Relaxed structures from a DFT study of MeSH adsorbed on amorphous SiO2 with 2.1 OSiMe3 and 2.1 OH per nm²

They can include metastable forms and reference structures, such as a clean host or a free molecule. Learned potentials proposed many of the starting structures, and made any amorphous part.

A slab (C10H40O60SSi32), relaxed in r2SCAN+rVV10 with the first 34 atoms held:
143
Lattice="12.0481 0 0 -0.1842 12.0409 0 0 0 35" pbc="T T F"
H 6.495 8.504 5
H 1.397 2.37 5.221
H 5.891 4.253 5.189
H 11.44 11.547 5.236
O 0.269 11.591 5.618
O 0.771 2.226 5.933
O 8.161 3.645 6.092
H 10.633 4.226 6.212
Si 6.606 3.958 6.436
Si 6.571 8.685 6.449
Si 0.771 0.764 6.654
O 7.192 10.182 6.744
H 2.94 4.14 6.884
Si 9.444 3.98 7.027
O 5.941 2.668 7.147
O 7.549 7.546 7.092
O 5.076 8.57 7.086
O 2.237 0.405 7.21
O 6.488 5.182 7.481
O 9.145 0.083 7.704
O 11.695 0.874 7.784
O 9.067 5.368 7.81
O 3.884 10.753 7.875
O 9.703 2.679 7.951
Si 7.654 6.183 7.968
Si 7.948 10.878 8
Si 3.326 0.06 8.346
Si 10.2 1.178 8.301
Si 4.285 9.267 8.312
O 8.806 9.659 8.647
O 2.967 8.441 8.835
O 6.863 11.426 9.101
O 5.329 9.28 9.562
O 2.308 11.819 9.685
Si 3.012 4.297 8.332
O 3.02 5.893 8.459
O 4.473 1.161 8.66
Si 5.363 2.514 8.664
O 4.38 3.742 8.99
O 1.801 3.608 9.164
O 7.316 6.455 9.52
Si 2.857 7.02 9.573
O 6.54 2.615 9.788
O 10.337 1.097 9.906
Si 9.192 9.473 10.214
O 1.417 6.79 10.282
O 10.67 10.029 10.466
O 11.735 3.257 10.572
O 4.143 7.026 10.577
Si 1.302 3.32 10.682
O 9.013 7.966 10.736
Si 7.095 11.488 10.7
O 9.041 3.164 10.801
Si 10.454 2.349 10.943
Si 4.981 8.388 10.915
Si 7.6 2.436 11.003
Si 7.679 7.064 10.966
Si 2.005 0.299 11.133
O 7.942 0.855 11.069
O 8.153 10.345 11.108
O 1.984 1.933 11.22
O 0.308 11.852 11.344
O 6.42 7.958 11.515
O 1.688 4.583 11.657
Si 1.161 6.129 11.747
O 5.83 11.306 11.694
Si 11.41 10.629 11.769
O 3.986 9.242 11.865
O 8.018 5.928 12.043
O 11.688 6.174 12.314
O 0.273 9.397 12.287
O 2.742 11.611 12.258
O 10.73 1.813 12.434
O 7.051 2.773 12.491
O 1.926 7.191 12.733
O 10.317 11.238 12.821
Si 3.357 10.271 12.945
H 7.845 10.147 13.205
Si 1.131 8.5 13.329
Si 5.922 11.289 13.34
Si 10.264 0.688 13.491
Si 8.424 5.915 13.621
O 8.719 1.043 13.843
Si 7.326 1.869 13.829
O 7.154 10.367 13.842
O 6.163 0.751 13.895
Si 11.267 6.549 13.864
O 9.697 6.913 13.862
O 2.271 9.502 13.883
O 4.549 10.697 13.937
O 8.937 4.439 14.029
H 4.202 3.433 14.162
H 5.173 4.912 14.293
O 0.043 7.891 14.358
O 7.139 6.407 14.459
H 8.386 3.975 14.679
O 11.134 0.74 14.835
O 11.694 5.343 14.816
C 4.656 4.139 14.864
H 4.886 7.663 15.132
O 7.171 2.783 15.152
H 7.216 7.026 15.214
H 10.397 9.675 15.291
H 3.845 4.623 15.415
H 6.831 9.36 15.697
H 8.946 10.594 15.71
H 0.383 2.589 15.751
H 1.895 3.49 15.768
H 1.136 10.881 15.853
Si 5.824 3.288 16.033
C 9.963 10.353 16.03
H 4.62 1.123 16.059
C 4.864 8.078 16.139
H 4.215 8.95 16.177
C 0.95 3.345 16.297
Si 10.97 11.904 16.255
Si -0.008 4.933 16.379
H 1.921 6.467 16.537
C 0.699 11.513 16.63
H 1.485 0.381 16.697
S 6.544 8.501 16.693
C 5.03 1.798 16.813
H 9.819 3.953 16.82
H 4.496 7.321 16.829
H 6.979 5.304 16.893
H 9.89 9.809 16.977
C 1.023 6.291 17.136
H 9.846 5.667 17.244
H 0.474 7.234 17.186
H 9.368 1.22 17.278
H 1.179 2.955 17.292
C 6.491 4.433 17.335
C 10.422 4.738 17.281
H 5.743 1.234 17.42
H 4.211 2.109 17.466
C 10.377 0.921 17.576
H 0.79 10.979 17.579
H 10.953 1.828 17.762
H 7.219 3.924 17.971
H 5.685 4.793 17.979
H 1.34 6.029 18.148
H 10.566 4.479 18.333
H 10.298 0.372 18.518

A slab (C10H40O60SSi32), relaxed in r2SCAN+rVV10 with the first 34 atoms held:
143
Lattice="12.0481 0 0 -0.1842 12.0409 0 0 0 35" pbc="T T F"
H 6.495 8.504 5
H 1.397 2.37 5.221
H 5.891 4.253 5.189
H 11.44 11.547 5.236
O 0.269 11.591 5.618
O 0.771 2.226 5.933
O 8.161 3.645 6.092
H 10.633 4.226 6.212
Si 6.606 3.958 6.436
Si 6.571 8.685 6.449
Si 0.771 0.764 6.654
O 7.192 10.182 6.744
H 2.94 4.14 6.884
Si 9.444 3.98 7.027
O 5.941 2.668 7.147
O 7.549 7.546 7.092
O 5.076 8.57 7.086
O 2.237 0.405 7.21
O 6.488 5.182 7.481
O 9.145 0.083 7.704
O 11.695 0.874 7.784
O 9.067 5.368 7.81
O 3.884 10.753 7.875
O 9.703 2.679 7.951
Si 7.654 6.183 7.968
Si 7.948 10.878 8
Si 3.326 0.06 8.346
Si 10.2 1.178 8.301
Si 4.285 9.267 8.312
O 8.806 9.659 8.647
O 2.967 8.441 8.835
O 6.863 11.426 9.101
O 5.329 9.28 9.562
O 2.308 11.819 9.685
Si 3.013 4.298 8.333
O 3.017 5.894 8.467
O 4.472 1.163 8.66
Si 5.365 2.514 8.666
O 4.38 3.743 8.989
O 1.801 3.61 9.165
O 7.3 6.469 9.512
Si 2.858 7.023 9.578
O 6.535 2.622 9.794
O 10.346 1.095 9.903
Si 9.18 9.467 10.217
O 1.42 6.798 10.295
O 10.668 10 10.464
O 11.731 3.27 10.566
O 4.137 7.036 10.587
Si 1.296 3.32 10.68
O 8.997 7.962 10.748
Si 7.094 11.501 10.701
O 9.046 3.164 10.777
Si 10.456 2.352 10.935
Si 4.981 8.397 10.922
Si 7.604 2.443 11.004
Si 7.664 7.055 10.965
Si 1.998 0.297 11.129
O 7.952 0.865 11.052
O 8.149 10.351 11.108
O 1.969 1.93 11.22
O 0.304 11.835 11.322
O 6.412 7.95 11.529
O 1.686 4.58 11.662
O 5.83 11.343 11.7
Si 1.166 6.126 11.753
Si 11.422 10.606 11.754
O 3.999 9.254 11.881
O 7.984 5.883 12.005
O 11.692 6.174 12.319
O 0.297 9.38 12.268
O 2.725 11.612 12.261
O 10.759 1.796 12.416
O 7.078 2.791 12.496
O 1.929 7.173 12.758
O 10.34 11.208 12.82
Si 3.361 10.286 12.956
H 7.852 10.214 13.219
Si 1.14 8.496 13.331
Si 5.922 11.343 13.35
Si 10.282 0.667 13.465
Si 8.521 5.703 13.526
O 9.246 4.246 13.572
O 8.736 1.002 13.788
Si 7.385 1.906 13.847
O 7.131 10.378 13.839
O 6.193 0.8 13.909
Si 11.245 6.563 13.856
O 9.659 6.848 13.85
O 2.279 9.497 13.889
O 4.542 10.751 13.941
H 9.92 4.144 14.253
O 0.022 7.897 14.348
O 7.305 5.863 14.564
O 11.148 0.743 14.813
H 4.293 3.29 14.783
O 11.595 5.346 14.848
H 5.002 7.622 14.832
H 1.857 3.367 15.028
H 5.082 4.862 14.966
O 7.33 2.772 15.184
H 7.286 6.636 15.171
H 10.173 9.769 15.356
C 4.753 3.972 15.503
H 7.003 9.173 15.535
H 0.389 2.567 15.576
H 2.39 6.308 15.66
H 8.809 10.791 15.826
C 1.155 3.289 15.862
C 4.987 7.941 15.874
H 1.017 10.737 15.865
H 4.361 8.822 15.99
C 9.82 10.481 16.106
H 3.982 4.258 16.223
Si 0.407 4.946 16.218
Si 6.193 3.145 16.34
Si 10.948 11.955 16.26
H 5.103 0.922 16.449
C 1.721 6.229 16.521
H 4.594 7.131 16.484
S 6.674 8.263 16.471
H 1.505 0.258 16.624
C 0.648 11.438 16.618
H 1.703 2.89 16.719
H 1.293 7.215 16.712
H 7.455 5.127 17.111
H 9.749 9.952 17.06
H 9.527 1.512 17.23
C 5.639 1.561 17.154
H 10.394 4.227 17.381
H 2.328 5.952 17.388
H 6.489 0.992 17.541
C 10.482 1.086 17.552
C 7.032 4.241 17.586
C 11.222 4.902 17.611
H 0.721 10.947 17.592
H 11.174 1.912 17.731
H 10.799 5.895 17.785
H 4.972 1.767 17.996
H 7.841 3.707 18.093
H 6.328 4.571 18.354
H 10.318 0.576 18.504
H 11.674 4.565 18.547

A slab (C10H40O60SSi32), relaxed in r2SCAN+rVV10 with the first 34 atoms held:
143
Lattice="12.0481 0 0 -0.1842 12.0409 0 0 0 35" pbc="T T F"
H 6.495 8.504 5
H 1.397 2.37 5.221
H 5.891 4.253 5.189
H 11.44 11.547 5.236
O 0.269 11.591 5.618
O 0.771 2.226 5.933
O 8.161 3.645 6.092
H 10.633 4.226 6.212
Si 6.606 3.958 6.436
Si 6.571 8.685 6.449
Si 0.771 0.764 6.654
O 7.192 10.182 6.744
H 2.94 4.14 6.884
Si 9.444 3.98 7.027
O 5.941 2.668 7.147
O 7.549 7.546 7.092
O 5.076 8.57 7.086
O 2.237 0.405 7.21
O 6.488 5.182 7.481
O 9.145 0.083 7.704
O 11.695 0.874 7.784
O 9.067 5.368 7.81
O 3.884 10.753 7.875
O 9.703 2.679 7.951
Si 7.654 6.183 7.968
Si 7.948 10.878 8
Si 3.326 0.06 8.346
Si 10.2 1.178 8.301
Si 4.285 9.267 8.312
O 8.806 9.659 8.647
O 2.967 8.441 8.835
O 6.863 11.426 9.101
O 5.329 9.28 9.562
O 2.308 11.819 9.685
Si 3.015 4.295 8.329
O 3.029 5.892 8.445
O 4.474 1.162 8.661
Si 5.366 2.514 8.67
O 4.382 3.743 8.992
O 1.803 3.603 9.156
O 7.322 6.437 9.53
Si 2.849 7.015 9.561
O 6.528 2.623 9.816
O 10.326 1.086 9.907
O 1.397 6.771 10.241
Si 9.202 9.474 10.211
O 10.683 10.022 10.465
O 11.732 3.244 10.554
O 4.132 7.023 10.57
Si 1.299 3.312 10.672
O 9.005 7.968 10.726
Si 7.099 11.476 10.701
O 9.04 3.162 10.794
Si 10.451 2.344 10.936
Si 4.961 8.396 10.909
Si 7.6 2.437 11.022
Si 7.663 7.079 10.97
Si 2.013 0.294 11.139
O 7.915 0.855 11.089
O 8.186 10.364 11.103
O 1.981 1.929 11.218
O 0.319 11.837 11.357
O 6.403 7.984 11.502
O 1.674 4.581 11.641
Si 1.136 6.126 11.713
O 5.844 11.245 11.693
O 3.952 9.244 11.838
Si 11.416 10.615 11.776
O 7.952 6.011 12.131
O 11.672 6.168 12.293
O 0.25 9.371 12.302
O 2.754 11.617 12.267
O 10.721 1.82 12.432
O 7.121 2.785 12.538
H 4.266 5.653 12.674
O 1.922 7.188 12.674
O 10.335 11.235 12.838
Si 3.355 10.262 12.946
Si 1.14 8.477 13.322
Si 5.944 11.211 13.338
H 7.98 10.279 13.391
Si 10.302 0.69 13.504
H 4.015 4.174 13.644
H 5.594 4.969 13.624
C 4.519 5.139 13.598
Si 8.271 6.266 13.725
Si 7.354 1.825 13.846
Si 11.232 6.556 13.838
O 9.702 7.039 13.806
O 7.131 10.226 13.848
O 6.215 0.685 13.855
O 8.753 1.002 13.874
O 2.263 9.495 13.869
O 4.561 10.653 13.932
H 6.963 8.068 14.193
O 7.123 7.148 14.435
O 0.088 7.832 14.362
O 8.485 4.878 14.486
O 11.199 0.781 14.826
H 7.801 4.269 14.805
O 11.534 5.313 14.787
H 2.786 6.047 14.939
S 4.121 6.156 15.048
O 7.128 2.704 15.18
H 10.495 9.727 15.278
H 4.192 1.738 15.374
H 1.331 10.908 15.598
H 0.632 2.695 15.688
H 1.941 3.875 15.777
H 4.159 3.426 15.94
H 9.105 10.625 15.903
C 10.158 10.386 16.082
C 4.454 2.406 16.197
Si 11.2 11.924 16.223
C 1.032 3.527 16.272
H 1.73 0.422 16.406
Si 11.844 4.907 16.366
C 0.958 11.542 16.403
H 6.139 11.91 16.545
Si 6.264 2.348 16.589
H 9.779 3.585 16.588
H 1.438 6.726 16.836
H 10.203 9.812 17.012
H 3.868 2.107 17.07
H 7.839 0.508 17.186
C 6.757 0.649 17.174
C 10.241 4.397 17.151
H 9.537 5.232 17.154
H 11.846 7.226 17.241
H 1.322 3.154 17.257
C 0.494 6.384 17.265
H 1.151 11.021 17.345
H 6.554 4.664 17.368
H 9.81 1.306 17.527
C 10.816 0.909 17.669
H 11.481 1.756 17.84
C 6.717 3.674 17.802
H 7.759 3.609 18.118
H 6.395 0.485 18.193
H 10.386 4.067 18.183
H 0.678 6.133 18.313
H 10.811 0.299 18.576
H 6.088 3.599 18.693

A slab (C10H40O60SSi32), relaxed in r2SCAN+rVV10 with the first 34 atoms held:
143
Lattice="12.0481 0 0 -0.1842 12.0409 0 0 0 35" pbc="T T F"
H 6.495 8.504 5
H 1.397 2.37 5.221
H 5.891 4.253 5.189
H 11.44 11.547 5.236
O 0.269 11.591 5.618
O 0.771 2.226 5.933
O 8.161 3.645 6.092
H 10.633 4.226 6.212
Si 6.606 3.958 6.436
Si 6.571 8.685 6.449
Si 0.771 0.764 6.654
O 7.192 10.182 6.744
H 2.94 4.14 6.884
Si 9.444 3.98 7.027
O 5.941 2.668 7.147
O 7.549 7.546 7.092
O 5.076 8.57 7.086
O 2.237 0.405 7.21
O 6.488 5.182 7.481
O 9.145 0.083 7.704
O 11.695 0.874 7.784
O 9.067 5.368 7.81
O 3.884 10.753 7.875
O 9.703 2.679 7.951
Si 7.654 6.183 7.968
Si 7.948 10.878 8
Si 3.326 0.06 8.346
Si 10.2 1.178 8.301
Si 4.285 9.267 8.312
O 8.806 9.659 8.647
O 2.967 8.441 8.835
O 6.863 11.426 9.101
O 5.329 9.28 9.562
O 2.308 11.819 9.685
Si 3.013 4.297 8.333
O 3.016 5.894 8.466
O 4.472 1.163 8.659
Si 5.364 2.514 8.665
O 4.381 3.744 8.989
O 1.802 3.608 9.165
O 7.3 6.468 9.512
Si 2.857 7.023 9.577
O 6.536 2.619 9.792
O 10.345 1.095 9.904
Si 9.18 9.468 10.217
O 1.42 6.797 10.294
O 10.666 10.003 10.469
O 11.731 3.27 10.565
O 4.138 7.034 10.586
Si 1.297 3.319 10.681
O 8.997 7.962 10.748
Si 7.093 11.501 10.701
O 9.044 3.163 10.776
Si 10.455 2.354 10.935
Si 4.981 8.396 10.921
Si 7.603 2.444 11.005
Si 7.664 7.056 10.965
Si 1.998 0.296 11.13
O 7.949 0.864 11.06
O 8.147 10.349 11.107
O 1.97 1.929 11.221
O 0.304 11.836 11.327
O 6.412 7.95 11.529
O 1.688 4.58 11.662
O 5.827 11.337 11.696
Si 1.167 6.127 11.753
Si 11.415 10.612 11.762
O 3.997 9.251 11.88
O 7.985 5.885 12.007
O 11.693 6.17 12.321
O 0.285 9.385 12.283
O 2.728 11.61 12.261
O 10.756 1.803 12.417
O 7.072 2.798 12.493
O 1.928 7.178 12.755
O 10.329 11.221 12.82
Si 3.362 10.284 12.956
H 7.852 10.211 13.202
Si 1.138 8.498 13.335
Si 5.923 11.341 13.345
Si 10.276 0.679 13.47
Si 8.519 5.712 13.529
O 9.232 4.249 13.585
O 8.736 1.03 13.808
Si 7.373 1.917 13.848
O 7.142 10.388 13.832
O 6.19 0.8 13.897
Si 11.247 6.559 13.858
O 9.663 6.85 13.851
O 2.279 9.498 13.89
O 4.547 10.743 13.939
H 9.914 4.15 14.259
O 0.027 7.889 14.354
H 4.256 3.36 14.623
O 7.303 5.887 14.563
O 11.149 0.748 14.815
H 5.097 4.91 14.784
O 11.595 5.338 14.846
H 4.976 7.586 14.869
O 7.28 2.784 15.183
H 1.855 3.377 15.162
H 7.288 6.658 15.173
C 4.715 4.051 15.337
H 10.251 9.749 15.338
H 6.971 9.178 15.511
H 0.372 2.575 15.659
H 2.312 6.364 15.773
H 8.851 10.73 15.791
C 4.972 7.93 15.903
H 1.055 10.798 15.893
C 1.119 3.308 15.966
H 3.93 4.39 16.017
H 4.339 8.807 16.008
C 9.866 10.449 16.084
H 4.933 1.009 16.337
Si 6.087 3.202 16.264
Si 0.339 4.962 16.263
Si 10.948 11.955 16.259
H 4.594 7.13 16.538
S 6.663 8.282 16.471
C 1.625 6.262 16.617
C 0.657 11.486 16.643
H 1.49 0.324 16.663
H 1.179 7.239 16.808
H 1.631 2.929 16.854
H 9.798 9.916 17.037
C 5.437 1.648 17.066
H 7.363 5.155 17.088
H 9.458 1.454 17.206
H 10.279 4.225 17.326
H 6.241 1.064 17.523
C 10.422 1.062 17.543
C 6.882 4.289 17.546
H 2.216 5.983 17.494
C 11.082 4.918 17.589
H 0.728 10.994 17.616
H 11.082 1.91 17.734
H 10.634 5.906 17.725
H 4.719 1.891 17.854
H 7.64 3.736 18.106
H 6.144 4.652 18.267
H 10.261 0.543 18.491
H 11.488 4.602 18.553

A slab (C9H36O60Si32), relaxed in r2SCAN+rVV10 with the first 34 atoms held:
137
Lattice="12.0481 0 0 -0.1842 12.0409 0 0 0 31" pbc="T T F"
H 6.495 8.504 5
H 1.397 2.37 5.221
H 5.891 4.253 5.189
H 11.44 11.547 5.236
O 0.269 11.591 5.618
O 0.771 2.226 5.933
O 8.161 3.645 6.092
H 10.633 4.226 6.212
Si 6.606 3.958 6.436
Si 6.571 8.685 6.449
Si 0.771 0.764 6.654
O 7.192 10.182 6.744
H 2.94 4.14 6.884
Si 9.444 3.98 7.027
O 5.941 2.668 7.147
O 7.549 7.546 7.092
O 5.076 8.57 7.086
O 2.237 0.405 7.21
O 6.488 5.182 7.481
O 9.145 0.083 7.704
O 11.695 0.874 7.784
O 9.067 5.368 7.81
O 3.884 10.753 7.875
O 9.703 2.679 7.951
Si 7.654 6.183 7.968
Si 7.948 10.878 8
Si 3.326 0.06 8.346
Si 10.2 1.178 8.301
Si 4.285 9.267 8.312
O 8.806 9.659 8.647
O 2.967 8.441 8.835
O 6.863 11.426 9.101
O 5.329 9.28 9.562
O 2.308 11.819 9.685
Si 3.013 4.297 8.332
O 3.018 5.894 8.466
O 4.472 1.163 8.66
Si 5.366 2.514 8.668
O 4.38 3.743 8.989
O 1.8 3.611 9.164
O 7.299 6.468 9.512
Si 2.858 7.023 9.577
O 6.534 2.624 9.8
O 10.345 1.096 9.904
Si 9.187 9.47 10.214
O 1.419 6.796 10.293
O 10.676 10.001 10.455
O 11.729 3.271 10.567
O 4.137 7.035 10.587
Si 1.296 3.319 10.679
O 9 7.963 10.742
Si 7.096 11.494 10.705
O 9.043 3.164 10.791
Si 10.454 2.352 10.937
Si 4.975 8.401 10.922
Si 7.601 2.438 11.013
Si 7.662 7.066 10.959
Si 2.002 0.298 11.131
O 7.95 0.862 11.051
O 8.161 10.353 11.105
O 1.97 1.931 11.219
O 0.309 11.836 11.326
O 6.408 7.953 11.53
O 1.686 4.579 11.661
Si 11.424 10.605 11.75
O 5.845 11.322 11.715
Si 1.167 6.126 11.752
O 3.987 9.255 11.873
O 7.974 5.902 12.014
O 11.693 6.168 12.32
O 0.293 9.373 12.261
O 2.733 11.618 12.262
O 10.757 1.8 12.419
O 7.078 2.779 12.508
O 1.928 7.174 12.755
O 10.34 11.207 12.813
Si 3.363 10.289 12.957
Si 1.142 8.499 13.327
H 7.904 10.245 13.315
Si 5.938 11.307 13.37
Si 10.287 0.664 13.465
Si 8.505 5.744 13.536
O 9.174 4.276 13.682
O 8.741 0.991 13.795
O 9.659 6.873 13.827
O 6.203 0.772 13.917
Si 7.382 1.886 13.857
Si 11.243 6.573 13.851
O 2.272 9.506 13.884
O 7.121 10.325 13.871
O 4.545 10.731 13.944
H 9.909 4.214 14.305
O 0.026 7.898 14.345
O 7.29 5.948 14.591
H 6.856 6.805 14.591
O 11.161 0.734 14.807
O 11.562 5.355 14.853
H 4.278 3.215 14.973
H 1.849 3.385 15.008
O 7.321 2.753 15.193
H 5.027 4.806 15.16
H 10.307 9.732 15.345
H 0.38 2.579 15.548
C 4.754 3.891 15.688
H 2.387 6.327 15.682
C 1.145 3.3 15.84
H 8.879 10.668 15.802
H 1.084 10.814 15.9
C 9.905 10.425 16.089
Si 0.395 4.952 16.214
Si 10.963 11.947 16.256
Si 6.259 3.085 16.423
H 4.014 4.139 16.452
C 1.701 6.239 16.528
H 5.254 0.826 16.571
C 0.674 11.499 16.648
H 1.499 0.342 16.671
H 1.692 2.896 16.695
H 1.265 7.222 16.715
H 9.862 9.892 17.043
H 7.53 5.086 17.096
H 9.466 1.452 17.18
C 5.795 1.482 17.256
H 10.388 4.217 17.373
H 2.295 5.963 17.403
C 10.428 1.062 17.527
H 6.681 0.946 17.606
C 7.156 4.199 17.611
C 11.217 4.886 17.611
H 0.745 11.007 17.621
H 11.087 1.912 17.714
H 10.796 5.876 17.805
H 5.155 1.663 18.124
H 8.004 3.682 18.067
H 6.497 4.526 18.419
H 10.26 0.554 18.48
H 11.674 4.532 18.538
